Relaxed structures: amorphous Hf55Al25Si20 oxynitride with 28% N

A learned potential made each cell by melting and quenching, and DFT then relaxed it at 0 K.

A cell of the glass, with its volume free (Al10Hf21N18O46Si8), relaxed in r2SCAN+rVV10:
103
Lattice="10.8204 0 0 0 10.8204 0 0 0 10.8204" pbc="T T T"
O 10.73 1.661 0.115
Hf 10.446 5.635 0.288
O 8.678 4.663 0.355
Al 1.192 2.945 0.542
O 3.213 8.216 0.482
Hf 7.202 6.072 0.752
Hf 10.23 10.712 1.003
O 0.762 7.099 1.06
Si 7.012 9.611 1.214
O 4.07 1.238 1.296
O 5.083 6.209 1.262
N 8.088 0.187 1.379
O 1.326 9.759 1.449
Hf 3.526 9.982 1.597
N 0.132 4.155 1.744
O 5.493 9.76 1.679
O 7.522 8.23 1.956
O 2.78 5.309 2.141
O 2.133 2.601 2.299
Si 4.372 5.317 2.465
Si 7.699 1.293 2.642
N 5.165 3.856 2.563
O 10.764 0.786 2.738
O 8.126 2.903 2.693
Hf 1.034 8.046 2.712
N 7.889 5.639 2.753
Al 1.606 4.205 2.852
O 6.147 1.334 2.955
O 3.058 8.439 2.977
O 10.069 9.038 2.96
Hf 4.358 1.967 3.229
Al 6.828 4.136 3.189
O 2.944 0.351 3.319
Hf 9.628 4.357 3.27
Al 1.498 1.326 3.378
O 10.366 6.497 3.657
Hf 8.584 7.579 3.657
O 8.285 0.651 4.007
O 4.415 6.044 3.996
N 0.739 4.122 4.443
Al 3.472 7.52 4.399
Hf 10.175 10.63 4.537
O 1.77 7.104 4.677
O 3.809 3.232 4.88
O 0.857 1.381 5.006
O 6.555 4.457 4.957
Al 0.611 5.804 5.017
N 9.108 3.914 5.338
N 8.612 9.149 5.256
N 4.893 0.743 5.361
Al 4.813 4.714 5.457
N 8.313 6.599 5.598
O 3.518 8.76 5.665
O 6.025 9.204 5.671
O 0.582 9.487 5.659
Hf 7.388 0.031 5.761
Si 7.899 4.958 5.878
Si 4.609 10.006 5.892
N 9.48 0.832 6.25
Hf 10.571 2.756 6.162
Al 4.167 2.126 6.301
Si 8.684 7.98 6.525
N 4.86 6.157 6.635
O 0.713 6.066 6.736
Hf 1.332 8.062 6.921
O 4.981 3.472 7.027
O 1.655 3.461 7.472
O 7.414 4.81 7.454
Hf 5.484 7.869 7.456
O 6.898 0.513 7.595
O 3.146 1.338 7.63
N 10.022 8.334 7.607
O 4.54 9.797 7.588
Hf 10.568 10.463 7.553
O 7.517 8.142 7.738
O 9.78 3.11 8.088
N 1.622 9.653 8.183
Hf 5.296 4.962 8.332
O 0.633 1.355 8.367
Al 3.201 10.499 8.436
Si 2.026 2.234 8.499
Hf 1.367 5.271 8.517
N 1.992 7.148 9.036
Hf 8.458 4.295 9.141
O 10.111 5.559 9.061
N 9.2 10.784 9.144
O 3.464 4.92 9.177
Al 9.85 1.735 9.307
N 5.292 7.063 9.268
Hf 8.819 8.669 9.39
Hf 7.1 0.69 9.501
O 5.265 1.456 9.799
O 8.173 2.352 9.795
O 6.58 4.851 9.946
N 2.546 2.361 10.098
Hf 1.637 8.851 10.19
O 1.028 4.387 10.289
N 3.224 10.507 10.253
Hf 3.767 6.574 10.383
O 7.077 9.502 10.358
Si 3.81 1.297 10.524
O 10.453 9.088 10.566
O 8.655 7.116 10.675

A cell of the glass, with its volume free (Al9Hf21N17O44Si7), relaxed in r2SCAN+rVV10:
98
Lattice="10.704 0 0 0 10.704 0 0 0 10.704" pbc="T T T"
Hf 0.234 0.761 0.004
O 6.391 5.124 0.107
O 8.678 0.328 0.407
Al 4.27 7.448 0.491
O 4.756 9.266 0.464
O 8.802 4.981 0.625
O 3.709 5.702 0.573
Al 10.39 5.681 0.685
O 10.495 7.449 0.683
O 2.546 8.028 0.701
O 0.503 2.406 0.981
Hf 9.084 8.921 1.28
Hf 4.627 4.01 1.436
Hf 2.976 9.902 1.533
O 0.189 10.065 1.499
Al 6.856 6.146 1.632
Hf 7.413 1.355 1.743
O 5.384 7.162 1.845
O 5.549 2.117 1.895
O 0.481 5.037 2.043
N 7.912 7.476 2.216
Al 1.511 2.597 2.383
O 3.142 3.358 2.593
O 6.421 4.814 2.729
O 7.515 10.255 2.692
N 2.128 0.928 2.931
O 8.234 2.563 2.966
Hf 6.111 8.687 3.036
N 4.537 10.188 2.965
O 2.203 8.89 3.231
Hf 4.133 1.491 3.363
Si 0.017 5.008 3.547
O 9.823 8.763 3.662
Hf 0.621 10.169 3.685
O 0.325 3.342 3.801
Al 8.726 7.368 3.845
O 9.231 5.583 3.948
Hf 7.349 3.814 4.225
O 1.065 5.932 4.339
N 9.878 0.789 4.459
O 4.96 8.1 4.623
N 5.622 2.803 4.706
Hf 3.425 9.372 4.72
N 7.45 8.274 4.815
Si 10.297 2.306 4.95
Hf 8.313 10.193 5.054
N 4 0.721 5.313
O 3.306 4.704 5.259
O 9.086 3.264 5.506
Si 2.137 5.76 5.503
N 1.515 10.127 5.623
O 6.689 0.473 5.679
Si 5.435 1.519 5.899
O 2.633 7.237 5.954
Al 2.414 0.966 6.141
Al 6.163 7.884 6.061
N 0.822 2.161 6.197
Hf 4.948 4.259 6.322
O 7.071 4.545 6.261
O 5.345 6.381 6.583
O 1.187 5.021 6.698
N 9.221 9.74 6.804
Al 8.402 3.71 7.199
O 5.062 8.854 7.161
Hf 0.153 0.035 7.251
N 4.863 2.413 7.262
Si 0.886 3.427 7.286
O 7.767 2.178 7.647
O 7.346 7.326 7.554
Hf 3.706 7.269 7.671
N 2.435 0.709 7.925
O 10.14 4.036 7.867
N 4.326 5.123 8.283
Al 0.347 5.624 8.315
Hf 8.737 8.464 8.357
O 1.971 3.309 8.46
Hf 6.233 5.931 8.546
O 10.201 7.083 8.478
O 2.027 6.496 8.577
O 7.235 9.924 8.643
O 7.817 4.591 8.817
O 9.939 1.196 8.905
N 3.156 8.835 8.915
Hf 3.863 1.858 8.994
N 0.554 9.636 9.067
Si 2.241 10.222 9.081
Hf 7.858 1.041 9.155
Hf 5.301 9.494 9.202
O 5.481 0.781 9.528
O 5.279 7.357 9.577
Hf 2.867 4.742 9.716
Hf 1.186 7.839 9.903
O 0.721 5.262 10.051
O 8.293 8.369 10.299
Si 7.743 4.221 10.414
N 3.879 3.199 10.508
N 2.389 0.377 10.56
O 7.575 2.63 10.639

A cell of the glass, with its volume free (Al10Hf21N18O46Si8), relaxed in r2SCAN+rVV10:
103
Lattice="10.5796 0 0 0 10.5796 0 0 0 10.5796" pbc="T T T"
N 2.183 8.436 0.103
Hf 1.986 1.742 0.406
N 6.918 3.33 0.52
N 4.038 2.319 0.615
O 7.2 8.325 0.602
Al 3.805 9.132 0.683
O 6.09 5.923 0.759
O 9.938 7.637 0.789
Si 9.908 0.047 1.267
Si 1.955 4.875 1.254
O 3.54 5.285 1.369
Al 1.062 7.717 1.385
O 8.932 1.417 1.466
Si 4.8 6.202 1.73
N 0.842 0.649 1.835
O 9.245 3.841 1.759
O 4.494 7.803 1.767
O 6.545 0.081 1.924
N 1.706 3.388 2.033
O 1.187 6.08 1.956
N 3.761 10.364 2.079
Hf 7.181 4.418 2.17
Hf 8.276 7.897 2.248
Hf 4.966 1.639 2.272
O 8.436 5.978 2.585
N 9.192 9.772 2.594
Hf 10.459 2.623 2.734
Al 7.928 0.828 2.876
Al 2.125 10.424 2.905
O 6.861 2.435 3.079
O 5.405 5.524 3.098
N 1.458 8.615 3.165
Hf 5.095 9.284 3.371
O 6.605 7.901 3.621
O 4.118 2.873 3.657
Al 10.359 9.084 3.841
Hf 2.448 4.122 3.959
O 9.616 7.532 4.095
O 5.13 0.456 4.247
O 2.186 0.98 4.263
N 8.984 1.628 4.266
N 0.253 3.982 4.292
O 7.469 4.57 4.286
O 2.513 6.098 4.368
Si 2.286 7.702 4.42
O 3.765 8.373 4.533
Hf 9.325 5.611 4.55
Al 7.659 2.882 4.811
Hf 6.091 6.229 4.966
O 7.877 9.862 5.009
Si 9.059 0.387 5.444
N 0.024 10.13 5.358
Hf 4.243 1.805 5.475
O 6.306 2.333 5.779
N 2.544 3.308 5.812
Al 1.521 0.676 5.852
O 1.404 7.86 5.9
O 7.809 6.283 5.99
O 5.065 5.006 6.052
O 8.799 3.62 6.22
Hf 0.398 3.585 6.334
O 10.495 5.701 6.285
O 3.116 0.467 6.594
O 5.536 7.805 6.574
Al 0.065 8.847 6.662
Hf 7.278 9.119 6.813
O 0.554 1.667 6.983
N 8.622 0.558 7.072
Al 1.389 6.441 7.062
O 5.841 10.562 7.147
O 9.114 8.208 7.168
Hf 3.694 4.357 7.339
O 3.201 6.509 7.283
Hf 6.982 1.726 7.597
O 4.479 2.403 7.662
Hf 8.199 5.073 7.692
O 1.577 4.657 7.791
Si 4.345 7.6 7.754
O 3.372 8.902 8.151
O 6.921 3.728 8.303
N 0.542 9.329 8.353
Hf 4.196 0.369 8.452
Hf 10.18 0.764 8.723
O 0.511 6.694 8.699
N 9.69 4.338 8.887
O 7.473 9.124 8.851
Si 0.575 5.081 9.084
O 7.979 6.548 9.146
O 5.148 7.196 9.064
O 4.195 4.64 9.182
Si 1.998 9.298 9.237
O 5.907 1.27 9.336
O 8.263 1.468 9.355
Hf 9.433 8.189 9.378
N 2.42 0.35 9.51
Hf 5.313 3.208 9.906
Al 6.558 7.098 10.035
N 0.203 2.137 10.102
O 5.037 9.754 10.144
O 1.533 4.732 10.298
N 9.421 10.039 10.344
Hf 8.903 3.063 10.426
Hf 7.049 10.38 10.375

A cell of the glass, with its volume free (Al9Hf21N17O44Si7), relaxed in r2SCAN+rVV10:
98
Lattice="10.6653 0 0 0 10.6653 0 0 0 10.6653" pbc="T T T"
N 5.221 6.419 0.105
O 8.981 6.377 0.328
O 9.026 9.075 0.522
Hf 1.409 4.341 0.613
N 7.173 4.677 0.605
Si 5.449 4.773 0.703
Hf 10.519 7.523 0.944
O 3.017 1.323 0.955
O 10.062 3.646 0.982
N 3.776 9.166 0.979
O 5.499 1.672 1.437
O 6.775 8.03 1.398
O 7.233 10.582 1.358
Al 4.966 7.75 1.476
O 0.706 0.776 1.665
O 1.022 5.934 1.819
Si 7.938 9.13 1.779
N 4.527 4.471 2.018
Hf 8.678 5.136 2.148
O 0.803 8.777 2.161
Hf 2.26 10.264 2.233
Si 6.827 1.225 2.323
O 8.336 1.925 2.387
N 1.763 3.33 2.415
Hf 10.389 2.321 2.529
Hf 3.808 2.631 2.462
O 9.458 6.943 2.723
O 4.379 7.063 2.996
O 7.14 5.174 3.293
N 8.611 9.434 3.267
O 3.404 0.751 3.434
O 9.979 4.114 3.583
Hf 1.401 5.017 3.631
N 6.378 0.821 3.892
Hf 5.224 5.22 3.958
Hf 10.333 8.424 3.976
O 4.721 3.149 4.206
O 1.721 9.575 4.232
Al 4.71 0.205 4.459
O 0.051 1.464 4.48
Hf 2.996 7.626 4.52
O 4.623 9.125 4.542
N 0.93 6.895 4.601
Hf 8.384 0.166 4.715
N 3.206 5.495 4.747
O 8.201 2.187 5.224
Al 0.968 0.105 5.403
O 6.106 6.906 5.361
O 0.964 4.244 5.515
Hf 6.177 2.458 5.571
Al 5.971 8.615 5.56
Hf 9.907 3.057 5.71
O 8.922 7.23 5.746
N 10.089 9.778 5.691
O 6.195 4.449 5.829
N 4.74 0.939 6.111
N 7.3 9.753 6.056
Hf 10.649 6.098 6.228
Al 2.642 4.601 6.27
O 9.06 4.796 6.353
O 2.99 7.867 6.454
O 2.053 0.694 6.593
Hf 7.317 5.87 6.674
Si 3.417 1.446 7.083
Hf 8.914 8.808 7.122
N 3.19 3.136 7.217
O 5.253 8.846 7.239
O 6.715 1.978 7.437
O 10.22 2.552 7.529
Si 4.148 7.731 7.533
Hf 6.14 0.151 7.688
N 1.657 5.489 7.653
O 4.755 6.218 7.78
O 10.414 7.277 7.904
O 7.587 7.375 8.18
O 8.298 10.231 8.395
O 4.049 0.813 8.545
Al 2.301 3.802 8.642
O 7.327 4.904 8.695
Si 0.775 6.35 8.861
O 3.598 7.903 9.064
Hf 9.961 2.989 9.423
Al 4.065 6.12 9.419
O 0.036 5.045 9.596
O 6.173 10.588 9.742
N 7.981 2.37 9.842
N 1.4 2.76 9.847
Si 6.982 3.688 9.818
O 2.911 4.93 9.943
O 5.316 3.715 10.013
O 2.101 10.302 10.044
O 10.186 1.002 10.066
Hf 7.296 6.585 10.052
N 1.226 7.397 10.108
Hf 8.273 0.374 10.174
Al 2.525 8.643 10.244
Hf 4.35 0.33 10.504
Al 1.26 1.086 10.554

A cell of the glass, with its volume free (Al9Hf20N17O44Si8), relaxed in r2SCAN+rVV10:
98
Lattice="10.5087 0 0 0 10.5087 0 0 0 10.5087" pbc="T T T"
N 1.436 2.999 0.12
O 4.392 9.827 0.091
N 7.87 2.813 0.452
Hf 10.037 2.688 0.613
O 9.444 6.717 0.617
Hf 6.237 9.016 0.721
O 5.465 1.351 1.094
Al 2.817 3.661 1.067
Hf 5.271 5.549 1.329
Hf 3.204 8.635 1.347
O 10.008 0.936 1.601
Al 6.636 2.516 1.746
Si 8.228 7.008 1.656
O 6.587 7.17 1.687
Hf 10.313 9.356 1.783
O 3.253 2.287 2.049
O 3.622 6.86 2.064
O 1.284 8.004 2.098
O 8.519 8.574 2.069
Al 4.233 0.809 2.32
O 5.164 9.423 2.5
O 2.722 10.222 2.531
O 9.86 3.404 2.598
N 5.822 3.942 2.555
O 2.601 4.627 2.619
O 8.346 5.726 2.615
O 7.56 1.807 3.193
Si 9.386 4.781 3.373
Hf 1.97 6.509 3.382
Hf 9.547 1.395 3.538
O 0.163 5.681 3.746
O 10.334 10.082 3.693
O 4.514 1.448 3.988
Hf 3.258 3.181 3.966
Al 5.313 8.665 4.147
O 1.29 1.645 4.204
O 4.984 6.954 4.211
Hf 6.452 3.206 4.445
O 8.403 4.282 4.626
O 1.544 8.187 4.591
Hf 2.041 10.153 4.559
O 6.93 8.809 4.865
N 4.749 4.006 5.162
N 4.035 9.482 5.22
N 1.73 3.816 5.311
O 2.698 6.186 5.42
O 9.73 2.073 5.466
Si 0.864 2.45 5.64
Al 4.601 0.712 5.703
O 6.222 1.582 5.797
Hf 4.849 5.931 5.823
O 9.209 7.431 5.775
Si 7.629 7.857 5.935
O 6.979 6.302 5.988
O 2.897 1.174 6.096
O 0.904 10.044 6.32
Si 1.947 5.078 6.386
Hf 0.723 7.887 6.441
Hf 8.919 5.283 6.451
N 0.425 5.653 6.986
Al 4.077 8.876 7.039
O 8.364 0.355 7.331
Al 6.651 0.857 7.31
O 8.443 3.41 7.266
Al 1.77 0.722 7.39
Al 9.385 1.882 7.383
N 0.743 2.251 7.388
N 4.762 7.21 7.525
O 7.436 8.396 7.481
N 5.029 10.453 7.624
N 2.359 8.262 7.744
N 3 4.861 7.761
O 5.672 4.609 8.166
N 8.269 5.831 8.274
N 10.346 8.232 8.364
O 3.72 2.514 8.747
Hf 6.453 6.806 8.699
N 6.56 1.963 8.831
Si 4.216 4.083 8.754
Hf 1.283 3.837 8.875
Hf 8.676 9.423 8.891
O 1.967 0.041 8.951
Hf 3.217 6.796 9.018
Hf 7.558 3.993 9.131
Si 1.254 9.05 9.115
O 9.304 1.52 9.295
Hf 10.02 6.347 9.289
Hf 4.769 0.944 9.424
O 9.815 4.147 9.539
O 1.409 5.797 9.602
O 7.537 8.014 9.905
Si 7.74 1.439 9.963
O 4.888 7.366 10.243
O 2.176 8.199 10.211
O 10.502 9.577 10.29
N 3.963 4.634 10.386
O 6.698 5.359 10.376
N 7.478 10.381 10.382

A cell of the glass, with its volume free (Al10Hf21N18O46Si8), relaxed in r2SCAN+rVV10:
103
Lattice="10.6593 0 0 0 10.6593 0 0 0 10.6593" pbc="T T T"
O 8.555 2.538 0.037
N 3.517 1.961 0.212
O 0.275 5.731 0.334
Al 7.939 9.304 0.441
Al 5.301 0.863 0.451
O 10.358 0.843 0.756
O 7.613 4.776 0.841
O 6.818 10.595 0.923
O 8.466 7.597 0.985
O 2.792 4.504 1.449
Al 9.364 2.143 1.51
O 10.178 3.66 1.483
O 0.246 8.457 1.476
Al 2.109 8.445 1.698
O 4.029 8.526 1.73
O 1.937 10.415 1.787
Al 0.015 10.209 1.946
Hf 4.125 5.946 1.998
Hf 3.682 2.745 2.092
Si 6.747 4.828 2.246
Hf 0.955 4.853 2.178
O 6.269 6.449 2.201
O 8.802 9.755 2.159
N 4.918 0.905 2.303
N 5.258 4.064 2.271
O 2.079 6.713 2.305
Al 9.34 7.886 2.584
O 1.71 2.698 2.832
O 8.259 1.895 2.868
Hf 7.04 0.168 3.026
O 10.235 6.28 3.205
Hf 3.906 10.042 3.228
O 7.746 4.659 3.543
O 0.085 0.457 3.584
O 2.315 8.815 3.648
O 5.761 9.315 3.718
O 8.029 7.508 3.803
O 4.3 6.507 3.909
O 10.375 8.64 3.958
Al 1.435 1.537 4.09
O 1.404 4.997 4.33
Hf 6.022 7.361 4.27
Hf 1.394 7.217 4.358
O 3.031 0.771 4.58
Si 9.983 10.067 4.645
O 6.312 1.342 4.673
Hf 7.764 2.905 4.688
O 8.377 10.329 4.679
O 3.455 3.411 4.817
Hf 9.015 6.096 4.935
Si 1.968 3.828 5.349
Hf 4.708 2.131 5.691
N 0.907 2.451 5.661
O 6.138 3.621 5.722
N 8.804 4.351 5.985
O 7.118 6.466 5.988
O 5.067 7.942 5.984
O 8.812 1.869 6.091
N 10.537 7.008 6.118
N 2.391 7.435 6.214
N 0.002 10.073 6.195
Al 9.988 3.102 6.729
Hf 7.939 0.053 6.838
O 2.133 4.532 6.788
Si 3.698 8.265 6.82
Hf 1.637 0.577 7.03
Si 10.094 8.586 6.979
O 3.359 9.924 6.968
Hf 6.99 4.71 7.205
N 8.472 8.746 7.177
N 6.197 9.861 7.196
O 3.144 1.91 7.316
Si 1.183 7.063 7.34
O 5.472 1.583 7.495
Hf 6.65 7.977 7.557
Al 4.805 10.601 7.919
O 5.077 4.141 8.04
Si 1.525 4.398 8.309
N 0.419 8.226 8.313
N 0.006 3.725 8.43
N 4.177 7.788 8.365
O 1.711 6.055 8.562
O 6.281 6.14 8.552
N 8.451 0.886 8.691
O 7.817 3.598 8.653
N 1.032 0.558 8.924
Hf 4.131 5.779 8.872
Hf 4.243 2.546 8.961
O 2.825 4.041 9.233
Si 7.642 2.145 9.413
N 8.815 6.233 9.414
Al 9.964 0.368 9.608
N 4.356 10.538 9.696
O 6.094 2.075 9.992
O 6.618 8.47 10.005
Hf 9.503 4.442 10.148
Hf 10.269 7.519 10.139
O 9.39 9.423 10.094
Hf 4.418 8.498 10.31
Hf 2.348 0.254 10.475
Hf 7.058 6.491 10.531
O 2.362 8.762 10.54
N 4.723 6.372 10.654
